Relaxed point defects in BaAs2Se4 (P21/c)

Each is one defect in a periodic cell, named by the atoms that it adds and removes. Nearby atoms may have rearranged, and its site needn't be the most stable one. Unless it was free, the lattice is the bulk crystal's, which may come from another functional.

Ba in place of one Se atom (As32Ba17Se63, charge +1, atomic moments summing to 0.6 μB), loosely relaxed in r2SCAN+rVV10:
112
Lattice="9.0689 -8.4979 0.0001 9.0689 8.4979 0.0001 -4.2655 0 20.1732" pbc="T T T"
As 5.913 -2.908 0.068
As 9.408 6.131 0.148
As 14.729 -3.009 0.168
As 8.575 2.601 0.163
As 8.703 -5.933 0.546
Se 7.732 -1.342 0.75
Se 12.877 -1.541 1.099
Se 7.328 6.975 1.077
Se 4.154 -1.532 1.191
Se 6.039 -4.733 1.618
Se 10.08 -4.243 1.564
Se 9.884 4.202 1.552
Se 5.739 3.731 1.819
As 1.3 -0.837 2.258
As 14.129 0.096 2.397
Ba 3.089 1.721 2.354
As 5.785 -0.189 2.479
Se 8.86 -7.484 2.714
As 10.159 -0.117 2.7
Se 12.146 1.346 3.102
Se 8.43 1.413 3.085
Ba 3.585 -3.84 3.763
Ba 12.615 -3.361 3.916
Ba 7.982 -3.664 4.013
Ba 7.889 4.785 4.007
Se 14.721 -1.063 4.455
Se 1.309 -1.568 4.557
Se 5.729 -1.279 4.578
Se 10.212 -1.372 4.79
Se 5.515 2.745 5.375
Se 5.759 -5.709 5.487
Se 10.519 -5.637 5.453
Se 10.366 3.044 5.739
Ba 8.125 -7.941 6.015
Ba 8.061 0.687 6.231
Ba 12.467 0.522 6.444
Ba 3.464 0.282 6.611
Se 3.783 -3.018 7.109
Se 7.316 5.494 7.107
Se 12.722 -2.993 7.2
Se 7.49 -2.946 7.204
As 5.554 3.968 7.491
As 5.738 -4.478 7.573
As 10.774 -4.44 7.585
As 10.808 4.262 7.767
Se 0.899 -0.622 8.387
Se 10.043 -0.465 8.535
Se 15.134 -0.07 8.517
Se 6.055 0.027 8.659
Se 2.923 2.547 9.042
Se 12.037 2.672 9.131
Se 8.364 -5.717 9.267
Se 8.373 2.917 9.41
As 7.403 -1.684 9.648
As 7.342 6.687 9.575
As 1.015 1.211 9.945
As 12.796 -1.377 10.128
As 10.149 1.367 10.089
As 3.765 -1.314 10.194
As 6.467 -6.908 10.508
As 6.519 1.745 10.682
Se 5.487 5.533 10.781
Se 5.519 -2.874 10.853
Se 10.915 -2.669 11.082
Se 1.861 -2.632 11.102
Se -1.253 -0.105 11.54
Se 7.87 0.005 11.632
Se 12.938 0.444 11.683
Se 3.866 0.518 11.741
As 3.096 4.234 12.421
As 3.097 -4.221 12.46
As 8.198 -4.098 12.542
As 8.237 4.467 12.673
Se 6.467 -5.655 12.959
Se 1.076 2.934 12.993
Se 6.488 2.923 13.102
Se 10.165 2.987 13.111
Ba 10.468 -0.467 13.815
Ba 1.387 -0.442 13.79
Ba 5.833 -0.562 14.068
Ba 5.805 7.92 14.113
Se 3.5 -2.985 14.49
Se 3.525 5.455 14.457
Se 8.18 -2.829 14.595
Se 8.192 5.701 14.741
Se 3.595 1.451 15.531
Se 12.595 1.451 15.497
Se -0.853 1.246 15.708
Se 8.239 1.232 15.76
Ba 5.856 -4.817 16.038
Ba 5.912 3.745 16.341
Ba 1.307 3.793 16.308
Ba 10.343 3.79 16.447
Se 1.593 -1.26 17.151
Se 10.703 -1.32 17.19
Se 5.341 7.125 17.248
Se 5.251 -1.298 17.25
As 12.674 0.155 17.552
As 3.473 0.258 17.607
As -0.448 0.009 17.721
As 8.705 -0.003 17.77
Se 7.874 -3.587 18.204
Se 8.004 4.837 18.607
Se 3.892 -4.264 18.656
Se 3.744 4.324 18.761
Se 0.794 1.664 19.027
Se 9.914 1.599 19.139
Se 6.224 1.498 19.209
Se 6.271 -7.068 19.328
As 5.238 -2.493 19.51
As 7.994 -5.375 19.687
As 8.036 2.95 20.041

Ba in place of one Se atom (As32Ba17Se63, charge -1, atomic moments summing to 0.5 μB), loosely relaxed in r2SCAN+rVV10:
112
Lattice="9.0689 -8.4979 0.0001 9.0689 8.4979 0.0001 -4.2655 0 20.1732" pbc="T T T"
As 8.614 2.594 0.13
As 14.701 -3.131 0.265
As 9.417 6.161 0.383
As 8.413 -5.668 0.511
Se 7.743 -1.229 0.666
Se 4.201 -1.637 1.203
Se 12.849 -1.633 1.15
Se 7.275 6.856 1.23
Se 6.232 -4.674 1.489
Se 10.037 -4.271 1.58
Se 9.908 4.158 1.637
Ba 3.054 1.59 1.655
Se 5.673 3.598 1.887
As 1.275 -0.899 2.477
As 14.089 0.013 2.458
As 5.732 -0.204 2.568
Se 8.88 -7.533 2.736
As 10.115 -0.174 2.725
Se 12.101 1.284 3.119
Se 8.371 1.329 3.17
Ba 3.545 -3.921 3.844
Ba 12.543 -3.54 3.983
Ba 8.003 -3.75 4.129
Ba 7.829 4.641 4.084
Se 14.635 -1.173 4.489
Se 5.696 -1.349 4.612
Se 1.211 -1.739 4.702
Se 10.205 -1.411 4.796
Se 5.724 -5.775 5.404
Se 10.431 -5.632 5.547
Se 5.516 2.712 5.464
Se 10.346 2.957 5.754
Ba 8.047 -8.017 5.99
Ba 8.023 0.585 6.386
Ba 12.458 0.472 6.499
Ba 3.397 0.341 6.555
Se 3.752 -3.051 7.118
Se 7.336 5.485 7.136
Se 12.726 -3 7.228
Se 7.495 -2.948 7.183
As 5.78 -4.471 7.504
As 5.58 3.961 7.562
As 10.727 -4.376 7.65
As 10.752 4.201 7.786
Se 0.858 -0.52 8.388
Se 10.124 -0.591 8.538
Se 15.092 -0.024 8.509
Se 5.854 -0.025 8.635
Se 2.903 2.593 9.046
Se 12.026 2.653 9.146
Se 8.362 2.731 9.176
Se 8.386 -5.635 9.343
As 7.345 6.799 9.584
As 3.793 -1.282 10.038
As 1.026 1.266 10.006
As 10.119 1.287 10.009
As 12.832 -1.367 10.199
As 7.536 -2.1 10.37
As 6.301 1.519 10.393
As 6.474 -6.778 10.6
Se 5.561 5.578 10.831
Se 5.33 -2.923 10.951
Se 1.772 -2.573 11.146
Se 10.986 -2.711 11.18
Se -1.243 -0.023 11.564
Se 3.951 0.513 11.65
Se 7.798 -0.076 11.658
Se 12.969 0.499 11.722
As 8.422 -3.875 12.254
As 3.009 -4.173 12.456
As 3.256 4.163 12.499
As 8.109 4.353 12.713
Se 6.57 -5.381 12.754
Se 1.409 2.801 13.097
Se 10.121 2.971 13.125
Se 6.429 2.794 13.232
Ba 1.439 -0.444 13.774
Ba 10.515 -0.449 13.787
Ba 5.833 -0.535 14.105
Ba 5.82 7.897 14.09
Se 8.226 -2.766 14.408
Se 3.476 -2.97 14.523
Se 3.62 5.495 14.515
Se 8.198 5.718 14.733
Se 12.634 1.461 15.511
Se -0.849 1.294 15.553
Se 3.582 1.427 15.606
Se 8.287 1.219 15.8
Ba 5.914 -4.797 15.892
Ba 1.349 3.852 16.163
Ba 5.928 3.764 16.325
Ba 10.354 3.817 16.398
Se 10.795 -1.291 17.224
Se 1.533 -1.192 17.265
Se 5.242 -1.225 17.308
Se 5.44 7.206 17.305
As 12.737 0.211 17.583
As -0.662 0.199 17.67
As 3.406 0.296 17.698
As 8.79 0.014 17.809
Se 7.913 -3.297 17.882
Se 3.959 -4.154 18.628
Se 8.049 4.842 18.609
Se 6.364 -6.774 18.809
Se 3.749 4.299 18.781
Se 0.784 1.812 18.861
Se 6.317 1.528 19.231
Se 10.006 1.626 19.173
As 8.002 -5.079 19.352
As 5.292 -2.353 19.512
As 8.11 2.974 20.047
As 1.704 -2.747 20.064

Ba in place of one Se atom (As32Ba17Se63, charge -3, atomic moments summing to 0.6 μB), relaxed in r2SCAN+rVV10:
112
Lattice="9.0689 -8.4979 0.0001 9.0689 8.4979 0.0001 -4.2655 0 20.1732" pbc="T T T"
As 12.214 -5.532 0.069
As 5.85 -2.977 0.107
As 14.956 -2.952 0.112
As 8.664 2.559 0.526
Se 7.685 7.103 0.733
Se 7.688 -1.582 0.933
Se 3.978 -1.604 1.039
Se 13.117 -1.602 1.091
Se 10.244 -4.328 1.519
Se 10.113 4.198 1.495
Se 5.791 -4.847 1.556
Se 6 3.764 1.717
As 5.248 0.03 2.321
As 14.35 0.015 2.416
As 10.363 -0.199 2.519
As 1.264 -0.113 2.601
Se 8.592 1.32 2.947
Se 12.316 1.303 2.943
Se 8.541 -7.192 2.98
Se 3.266 1.356 3.001
Ba 7.983 -3.754 3.684
Ba 3.623 -3.767 3.791
Ba 12.611 -3.74 3.839
Ba 8.072 4.864 3.899
Se 14.781 -1.263 4.439
Se 5.709 -1.153 4.364
Se 10.378 -1.378 4.593
Se 1.358 -1.414 4.651
Se 5.834 -5.652 5.308
Se 10.309 -5.549 5.586
Se 10.422 3.004 5.634
Se 5.775 2.984 5.693
Ba 8.047 -7.921 6.088
Ba 8.11 0.597 6.161
Ba 12.68 0.57 6.237
Ba 3.492 0.491 6.335
Se 7.916 -2.659 6.7
Se 8.062 5.688 7.011
Se 3.75 -2.893 7.106
Se 12.288 -2.869 7.213
As 5.814 4.828 7.242
As 6.029 -4.008 7.438
As 10.38 -4.3 7.629
As 10.712 4.365 7.556
Se 5.935 -0.032 8.586
Se 10.436 0.442 8.625
Se 0.862 -0.451 8.689
Se 15.162 -0.331 8.679
Se 4.446 -5.851 8.891
Se 2.655 2.656 9.03
As 6.88 -2.186 9.2
Se 8.029 -5.669 9.304
As 11.186 2.593 9.423
As 5.809 3.546 9.466
Se 8.118 3.365 9.641
As 7.931 6.875 9.68
As 12.67 -1.446 10.167
As 0.84 1.491 10.221
As 6.156 -7.046 10.486
As 3.663 -1.256 10.455
Ba 8.043 0.45 10.865
Se 5.347 5.486 11.03
Se 1.809 -2.792 11.217
Se 10.66 -2.574 11.202
Se 5.571 -2.381 11.455
Se -1.159 -0.219 11.702
Se 12.929 0.254 11.845
Se 3.474 0.599 11.894
As 2.917 4.242 12.406
As 3.066 -4.401 12.505
As 7.974 -4.225 12.594
As 8.107 4.154 12.7
Se 6.246 -5.786 13.049
Se 6.415 2.496 12.967
Se 10.096 2.721 13.127
Se 0.904 2.925 13.129
Ba 1.277 -0.647 13.936
Ba 5.594 -0.572 14.217
Ba 10.572 -0.636 14.172
Ba 5.859 7.844 14.24
Se 3.419 -3.196 14.548
Se 3.524 5.301 14.497
Se 8.05 -2.835 14.574
Se 8.062 5.454 14.797
Se 3.394 1.367 15.663
Se 8.161 1.025 15.75
Se -0.854 1.13 15.794
Se 12.613 1.407 15.769
Ba 5.924 -4.877 16.18
Ba 5.903 3.428 16.206
Ba 10.278 3.645 16.487
Ba 1.171 3.723 16.478
Se 10.409 -1.583 17.205
Se 5.221 -1.531 17.198
Se 1.566 -1.437 17.218
Se 5.197 7.326 17.422
As 3.507 0.007 17.688
As 8.54 -0.243 17.806
As -0.369 -0.034 17.884
As 12.421 0.316 17.954
Se 7.877 4.644 18.498
Se 3.929 -4.377 18.642
Se 7.85 -3.776 18.597
Se 3.88 4.22 18.649
Se 9.849 1.435 19.077
Se 0.897 1.6 19.111
Se -2.657 1.327 19.287
Se 6.141 1.297 19.391
As 5.26 5.945 19.582
As 4.198 -6.413 19.902
As 5.404 -2.784 19.96
As 7.981 2.816 20.06

Ba in place of one As atom (As31Ba17Se64, charge -1), relaxed in r2SCAN+rVV10:
112
Lattice="9.0689 -8.4979 0.0001 9.0689 8.4979 0.0001 -4.2655 0 20.1732" pbc="T T T"
As 14.988 -2.892 0.093
As 8.687 -5.719 0.223
As 5.834 -2.837 0.191
As 8.548 2.612 0.441
Se 7.685 7.16 0.802
Se 3.851 -1.578 1.151
Se 13.133 -1.639 1.183
Se 7.383 -1.393 1.307
Se 10.127 -4.319 1.546
Se 9.97 4.239 1.477
Se 5.789 -4.816 1.567
Se 6.016 3.721 1.595
As 5.257 -0.069 2.424
As 14.349 0.011 2.507
As 1.11 -0.072 2.683
As 10.353 -0.145 2.717
Se 8.584 1.385 3.003
Se 8.356 -7.137 3.075
Se 3.115 1.278 3.065
Se 12.304 1.297 3.091
Ba 12.549 -3.925 3.768
Ba 3.499 -3.752 3.767
Ba 7.908 -3.749 3.848
Ba 7.949 4.796 4.01
Se 5.61 -1.256 4.505
Se 14.689 -1.28 4.49
Se 1.188 -1.481 4.697
Se 10.307 -1.495 4.687
Se 5.655 -5.699 5.494
Se 5.69 2.781 5.5
Se 10.289 -5.46 5.745
Se 10.338 3.001 5.698
Ba 8.043 -7.944 6.126
Ba 8.039 0.522 6.102
Ba 3.354 0.46 6.328
Ba 12.48 0.437 6.404
Se 3.698 -2.966 7.083
Se 12.774 -2.989 7.094
Se 7.397 -2.935 7.119
Se 7.387 5.577 7.161
As 5.626 -4.452 7.544
As 5.634 4.04 7.563
As 10.775 4.23 7.721
As 10.741 -4.24 7.756
Se 0.952 -0.47 8.507
Se 10.031 -0.495 8.458
Se 6.004 0.009 8.574
Se 15.072 0.033 8.618
Se 12.035 2.645 9.062
Se 2.924 2.664 9.093
Se 8.369 2.891 9.342
Se 8.322 -5.583 9.41
As 7.359 -1.731 9.524
As 7.359 6.814 9.59
As 10.147 1.332 10.01
As 3.698 -1.376 10.108
As 1.049 1.36 10.057
As 12.811 -1.34 10.167
As 6.543 1.687 10.556
As 6.491 -6.777 10.65
Se 5.517 -2.886 10.811
Se 5.509 5.602 10.829
Se 1.821 -2.698 11.06
Se 10.916 -2.653 11.109
Se 7.927 -0.015 11.524
Se -1.231 -0.022 11.606
Se 3.761 0.479 11.624
Se 12.901 0.471 11.738
As 3.072 -4.3 12.399
As 3.1 4.248 12.437
As 8.217 -4.057 12.645
As 8.213 4.423 12.656
Se 6.452 2.894 13.042
Se 6.469 -5.594 13.078
Se 10.135 2.934 13.085
Se 1.086 2.958 13.067
Ba 5.805 -0.602 13.841
Ba 1.39 -0.499 13.766
Ba 10.467 -0.486 13.816
Ba 5.821 7.9 14.078
Se 3.524 -3.07 14.405
Se 3.54 5.454 14.481
Se 8.178 -2.814 14.709
Se 8.198 5.665 14.725
Se 3.579 1.469 15.395
Se 12.649 1.414 15.493
Se -0.817 1.203 15.715
Se 8.235 1.203 15.712
Ba 5.964 3.646 16.224
Ba 5.908 -4.833 16.303
Ba 1.318 3.742 16.345
Ba 10.412 3.749 16.473
Se 5.325 -1.401 16.815
Se 1.643 -1.323 17.059
Se 10.676 -1.313 17.152
Se 5.267 7.116 17.214
As 3.624 0.125 17.394
As 12.605 0.19 17.571
As -0.357 -0.039 17.729
As 8.653 -0.025 17.728
Se 8.112 -3.791 18.499
Se 7.979 4.739 18.545
Se 3.822 -4.14 18.685
Se 3.88 4.305 18.707
Se 0.891 1.538 19.075
Se 9.883 1.517 19.131
Se 6.252 -7.019 19.167
Se 6.139 1.493 19.181
As 5.261 6 19.754
Ba 5.913 -1.779 19.858
As -1.012 2.853 20.039
As 8.026 2.882 20.04

As in place of one Se atom (As33Ba16Se63, charge -1), loosely relaxed in r2SCAN+rVV10:
112
Lattice="9.0689 -8.4979 0.0001 9.0689 8.4979 0.0001 -4.2655 0 20.1732" pbc="T T T"
As 5.862 -2.899 0.024
As 14.946 -2.932 0.072
As 8.64 -5.937 0.491
As 8.643 2.525 0.519
Se 7.639 -1.336 0.671
Se 7.642 7.138 0.702
Se 3.971 -1.601 0.983
Se 13.052 -1.624 1.014
Se 9.985 -4.214 1.471
Se 9.968 4.264 1.506
Se 5.971 -4.724 1.574
Se 5.997 3.755 1.643
As 5.219 -0.012 2.336
As 14.296 -0.042 2.379
As 1.281 -0.211 2.54
As 10.365 -0.225 2.56
Se 8.589 -7.178 2.929
Se 12.295 1.242 3.032
Se 3.211 1.257 3.016
Se 8.604 1.311 2.953
Ba 3.538 -3.824 3.716
Ba 12.596 -3.836 3.717
Ba 7.95 -3.749 3.957
Ba 7.973 4.742 4.039
Se 5.674 -1.243 4.344
Se 14.727 -1.276 4.4
Se 1.246 -1.471 4.601
Se 10.323 -1.486 4.614
Se 5.697 -5.747 5.412
Se 5.688 2.761 5.479
Se 10.366 -5.54 5.652
Se 10.388 2.984 5.665
Ba 8.053 -7.968 6.092
Ba 8.064 0.499 6.12
Ba 3.433 0.393 6.377
Ba 12.458 0.443 6.403
Se 3.791 -2.971 6.998
Se 12.76 -2.992 7.039
Se 7.514 -2.876 6.982
Se 7.375 5.603 7.136
As 5.77 -4.382 7.436
As 5.632 4.053 7.527
As 10.746 -4.282 7.668
As 10.896 4.183 7.724
Se 0.961 -0.499 8.46
Se 9.96 -0.541 8.538
Se 6.043 -0.004 8.609
Se 15.093 0.016 8.599
Se 12.106 2.6 9.016
Se 2.929 2.656 9.05
Se 8.333 -5.593 9.329
Se 8.38 2.916 9.307
As 7.354 6.786 9.614
As 7.463 -1.553 9.79
As 1.047 1.348 9.989
As 9.981 1.263 10.146
As 12.779 -1.318 10.177
As 3.774 -1.303 10.26
As 6.492 -6.79 10.546
As 6.469 1.777 10.487
Se 5.486 5.607 10.814
Se 5.514 -2.745 11.128
Se 1.851 -2.626 11.148
Se 10.898 -2.645 11.118
As 7.933 0.133 11.532
Se -1.247 -0.013 11.581
Se 12.897 0.479 11.749
Se 3.773 0.597 11.726
As 3.113 -4.213 12.469
As 3.084 4.276 12.474
As 8.2 -4.037 12.677
As 8.21 4.444 12.66
Se 6.461 2.905 13.039
Se 6.469 -5.604 13.056
Se 1.072 2.995 13.115
Se 10.147 2.984 13.112
Ba 1.368 -0.423 13.804
Ba 10.44 -0.433 13.831
Ba 5.813 -0.557 13.982
Ba 5.813 7.957 14.087
Se 3.492 -2.995 14.518
Se 3.511 5.503 14.503
Se 8.179 -2.781 14.742
Se 8.177 5.72 14.725
Se 3.554 1.461 15.539
Se 12.621 1.466 15.565
Se 8.206 1.243 15.776
Se -0.857 1.258 15.776
Ba 5.919 -4.781 16.167
Ba 5.918 3.704 16.154
Ba 1.284 3.815 16.45
Ba 10.333 3.809 16.442
Se 1.582 -1.258 17.131
Se 5.278 -1.317 17.193
Se 10.654 -1.267 17.162
Se 5.272 7.159 17.227
As 3.516 0.211 17.602
As 12.589 0.202 17.625
As -0.419 0.026 17.799
As 8.637 0.012 17.797
Se 7.898 -3.763 18.53
Se 7.885 4.715 18.54
Se 3.895 -4.269 18.65
Se 3.903 4.201 18.669
Se 0.829 1.612 19.149
Se 9.888 1.593 19.154
Se 6.232 -7.138 19.439
Se 6.228 1.333 19.468
As 5.221 -2.526 19.63
As 5.226 5.935 19.668
As -1.071 2.92 20.093
As 7.999 2.899 20.105

As in place of one Ba atom (As33Ba15Se64, charge +1), loosely relaxed in r2SCAN+rVV10:
112
Lattice="9.0689 -8.4979 0.0001 9.0689 8.4979 0.0001 -4.2655 0 20.1732" pbc="T T T"
As 12.275 2.822 0.042
As 5.873 -2.956 0.098
As 8.618 -6.023 0.512
As 8.307 2.61 0.719
Se 7.655 7.041 0.738
Se 7.651 -1.438 0.778
Se 13.057 -1.809 0.985
Se 3.966 -1.627 1.021
Se 10.036 -4.351 1.474
Se 9.948 4.196 1.541
Se 6.104 3.633 1.603
Se 5.994 -4.761 1.665
As 10.508 0.014 1.973
As 14.295 -0.145 2.188
As 5.169 0.011 2.363
As 1.331 -0.2 2.578
Se 8.559 -7.234 2.947
Se 12.384 1.276 2.856
Se 8.697 1.208 2.965
Se 3.19 1.353 2.987
Ba 3.55 -3.729 3.714
Ba 8.041 -3.623 3.926
Ba 7.924 4.918 3.971
Se 14.491 -1.289 4.364
Se 5.669 -1.172 4.409
Se 10.578 -1.469 4.522
As 12.519 -2.901 4.58
Se 1.267 -1.407 4.67
Se 5.72 -5.67 5.381
Se 5.697 2.942 5.412
Se 10.348 3.067 5.618
Se 10.318 -5.423 5.659
Ba 8.138 -7.825 6.186
Ba 8.034 0.675 6.151
Ba 3.423 0.584 6.302
Ba 12.466 0.595 6.363
Se 3.739 -2.934 7.029
Se 12.804 -2.809 6.984
Se 7.407 -2.905 7.114
Se 7.578 5.686 7.112
As 5.723 4.22 7.418
As 5.634 -4.45 7.469
As 10.781 4.298 7.651
As 10.326 -4.375 7.809
Se 10.043 -0.464 8.4
Se 1.059 -0.519 8.476
Se 5.989 -0.02 8.586
Se 15.075 0.063 8.588
Se 8.523 -5.635 9
Se 11.994 2.705 9.025
Se 2.962 2.771 8.984
Se 8.325 2.875 9.302
As 7.442 6.891 9.538
As 7.337 -1.737 9.589
As 10.104 1.358 9.945
As 1.163 1.385 9.953
As 12.877 -1.367 10.066
As 3.723 -1.376 10.152
As 6.454 1.65 10.568
As 6.134 -6.902 10.803
Se 5.516 -2.941 10.796
Se 5.544 5.633 10.769
Se 1.824 -2.654 11.129
Se 10.949 -2.497 11.133
Se 7.842 -0.027 11.572
Se -1.231 0.09 11.554
Se 3.849 0.472 11.683
Se 13.058 0.555 11.654
As 3.079 4.331 12.45
As 3.066 -4.241 12.485
As 8.154 -4.111 12.594
As 8.215 4.405 12.651
Se 6.438 2.887 13.018
Se 1.079 2.99 13.033
Se 6.369 -5.63 13.122
Se 10.141 2.937 13.128
Ba 1.397 -0.458 13.82
Ba 10.392 -0.435 13.929
Ba 5.791 -0.567 14.085
Ba 5.874 7.938 14.127
Se 3.497 -3.036 14.512
Se 3.497 5.525 14.49
Se 8.146 -2.851 14.642
Se 8.201 5.671 14.712
Se 3.542 1.433 15.551
Se 12.621 1.39 15.58
Se -0.844 1.212 15.76
Se 8.177 1.199 15.873
Ba 5.881 3.713 16.107
Ba 5.888 -4.835 16.237
Ba 1.265 3.766 16.439
Ba 10.337 3.763 16.487
Se 1.592 -1.329 17.126
Se 5.295 -1.385 17.215
Se 10.631 -1.328 17.213
Se 5.293 7.059 17.221
As 3.535 0.13 17.605
As 12.602 0.097 17.636
As -0.406 -0.036 17.779
As 8.617 -0.03 17.911
Se 7.884 -3.812 18.534
Se 7.796 4.587 18.573
Se 3.858 -4.327 18.681
Se 3.924 4.102 18.694
Se 0.823 1.556 19.115
Se 9.928 1.554 19.215
Se 6.229 -7.203 19.444
As 5.237 -2.675 19.728
Se 6.296 1.148 19.72
As 5.332 5.795 19.667
As -1.087 2.86 20.1
As 1.685 5.51 20.168
